Relaxed surfaces of KLiMg2Sb2 (P-3m1)

Miller indices refer to the conventional cell with roughly a = 4.8 Å, c = 8.2 Å. A slab's termination, or an adsorbate's site, needn't be the most stable one. Unless it was free, the lattice is the bulk crystal's, which may come from another functional.

A (0001) slab (4 K, 4 Li, 8 Mg and 8 Sb atoms), relaxed in r2SCAN:
24
Lattice="4.7868 0 0 0 8.2911 0 0 0 32.5763" pbc="T T F"
K 0 8.277 8.151
Li 2.393 4.198 9.432
Sb 0 2.84 10.01
Sb 2.393 6.906 10.09
Mg 2.393 1.4 10.937
Mg 0 5.572 11.005
Li 0 0.031 12.855
Mg 0 2.938 12.968
Mg 2.393 6.747 13.067
Sb 2.393 1.34 13.795
Sb 0 5.599 13.929
K 2.393 4.113 16.194
K 0 0.032 16.383
Sb 2.393 6.838 18.647
Sb 0 2.806 18.782
Mg 0 5.69 19.509
Mg 2.393 1.207 19.608
Li 2.393 4.115 19.722
Mg 0 2.746 21.639
Mg 2.393 6.864 21.571
Sb 0 5.53 22.487
Sb 2.393 1.306 22.567
Li 0 8.238 23.145
K 2.393 4.159 24.425

A (0001) slab (2 K, 2 Li, 4 Mg and 4 Sb atoms), relaxed in r2SCAN with the first 4 atoms held:
12
Lattice="4.7868 0 0 -2.3934 4.1455 0 0 0 30.1575" pbc="T T F"
K 0 0 13.869
Sb 0 2.764 16.288
Mg 2.393 1.382 16.986
Li 0 0 18.123
Sb 0 2.764 8.037
Mg 2.393 1.382 8.467
Li 0 0 9.545
Mg 0 2.764 10.956
Sb 2.393 1.382 11.66
Mg 0 2.764 19.228
Sb 2.393 1.382 20.029
K 0 0 22.241

A (01-11) slab (8 K, 8 Li, 16 Mg and 16 Sb atoms), relaxed in r2SCAN with the first 22 atoms held:
48
Lattice="9.5737 0 0 -2.3934 9.4644 0 0 0 30.4668" pbc="T T F"
Mg 0 7.268 12.251
Mg 4.787 7.268 12.251
Sb 2.393 8.5 13.187
Sb 7.18 8.5 13.187
K 2.393 1.816 13.37
K 7.18 1.816 13.37
Sb 0 4.596 13.553
Sb 4.787 4.596 13.553
Mg 2.393 5.828 14.489
Mg 7.18 5.828 14.489
Li 0 7.456 15.233
Li 4.787 7.456 15.233
Mg 2.393 9.083 15.978
Mg 7.18 9.083 15.978
Sb 2.393 0.852 16.914
Sb 7.18 0.852 16.914
K 0 3.632 17.097
K 4.787 3.632 17.097
Sb 2.393 6.411 17.279
Sb 7.18 6.411 17.279
Mg 0 7.644 18.216
Mg 4.787 7.644 18.216
Li -0.002 3.719 8.114
Mg 2.424 5.624 8.866
Mg 7.147 5.625 8.871
Sb 0.001 6.869 9.318
Sb 4.783 6.94 9.412
K 4.779 0.163 9.633
K 0.008 0.1 9.736
Sb 2.305 2.941 9.679
Sb 7.269 2.94 9.68
Mg 4.787 4.123 10.35
Mg 0 4.199 10.765
Li 2.499 5.004 11.841
Li 7.075 4.985 11.848
Li 4.681 0.443 18.626
Li 0.105 0.462 18.619
Mg 7.18 1.248 19.702
Mg 2.394 1.324 20.117
K 7.172 5.347 20.73
Sb -0.089 2.507 20.786
Sb 4.876 2.506 20.787
K 2.401 5.284 20.833
Sb 0.004 7.972 21.054
Sb 4.786 8.043 21.149
Mg 2.362 9.288 21.601
Mg 7.214 9.287 21.596
Li 7.182 1.729 22.352

A (01-12) slab (10 K, 10 Li, 20 Mg and 20 Sb atoms), relaxed in r2SCAN with the first 24 atoms held:
60
Lattice="9.5737 0 0 0 11.8798 0 0 0 30.4048" pbc="T T F"
Sb 0 5.59 13.019
Sb 4.787 5.59 13.019
Mg 2.393 7.054 13.522
Mg 7.18 7.054 13.522
K 2.393 2.893 13.718
K 7.18 2.893 13.718
Li 0 8.833 13.718
Li 4.787 8.833 13.718
Mg 2.393 10.612 13.914
Mg 7.18 10.612 13.914
Sb 0 0.196 14.416
Sb 4.787 0.196 14.416
Sb 2.393 8.483 15.988
Sb 7.18 8.483 15.988
Mg 0 9.948 16.491
Mg 4.787 9.948 16.491
K 0 5.786 16.687
K 4.787 5.786 16.687
Li 2.393 11.726 16.687
Li 7.18 11.726 16.687
Mg 0 1.625 16.883
Mg 4.787 1.625 16.883
Sb 2.393 3.09 17.385
Sb 7.18 3.09 17.385
K 7.219 8.828 7.871
Li 0.089 2.995 8.219
Mg 7.092 4.738 8.165
Sb 9.447 6.23 8.319
Mg 2.427 5.141 8.447
Sb 4.885 6.398 8.396
Sb 7.247 2.499 9.789
Sb 2.314 2.786 9.98
Mg 4.887 4.084 10.302
Mg 9.403 4.192 10.599
Li 7.08 6.281 10.614
K 4.717 0.06 10.769
K 0.04 0.034 10.868
Mg 0.117 7.644 10.859
Mg 4.623 7.701 10.902
Sb 7.18 9.143 11.419
Li 2.427 5.133 11.515
Sb 2.356 9.247 11.468
Li 0.034 3.545 18.89
Sb 9.535 11.311 18.938
Sb 4.788 11.417 18.986
Mg 2.229 0.977 19.502
Mg 7.298 1.037 19.545
K 7.221 8.647 19.541
K 2.325 8.619 19.628
Li 4.686 2.402 19.787
Mg 7.009 4.488 19.804
Mg 2.494 4.598 20.103
Sb 9.494 5.893 20.425
Sb 4.855 6.18 20.619
Sb 2.492 2.281 22.007
Mg 0.035 3.538 21.957
Sb 7.055 2.45 22.087
Mg 4.7 3.941 22.24
Li 7.27 5.678 22.186
K 4.826 11.732 22.534

A (10-12) slab (5 K, 5 Li, 10 Mg and 10 Sb atoms), relaxed in r2SCAN with the first 14 atoms held:
30
Lattice="4.7868 0 0 0 11.8798 0 0 0 30.9872" pbc="T T F"
Mg 2.393 9.29 12.226
Mg 0 0.003 12.823
Sb 2.393 6.861 13.718
K 2.393 3.2 14.009
Li 0 9.14 14.009
Sb 2.393 11.419 14.3
Mg 0 6.397 15.195
Mg 2.393 8.99 15.792
Sb 0 3.968 16.687
K 0 0.307 16.978
Li 2.393 6.247 16.978
Sb 0 8.526 17.269
Mg 2.393 3.504 18.164
Mg 0 6.097 18.761
Sb 2.393 0.887 7.782
K 2.393 9.419 7.974
Mg 0 0.67 9.105
Mg 2.393 2.539 9.982
Li 2.393 11.522 10.465
Sb 0 9.721 10.668
K 0 6.086 11.298
Sb 0 2.565 11.462
Sb 2.393 1.006 19.622
K 2.393 9.328 19.744
Sb 2.393 5.821 20.271
Mg 0 1.275 20.983
Mg 2.393 3.264 21.524
Li 0 5.367 21.784
Sb 0 2.965 23.22
Li 2.393 2.666 24.424
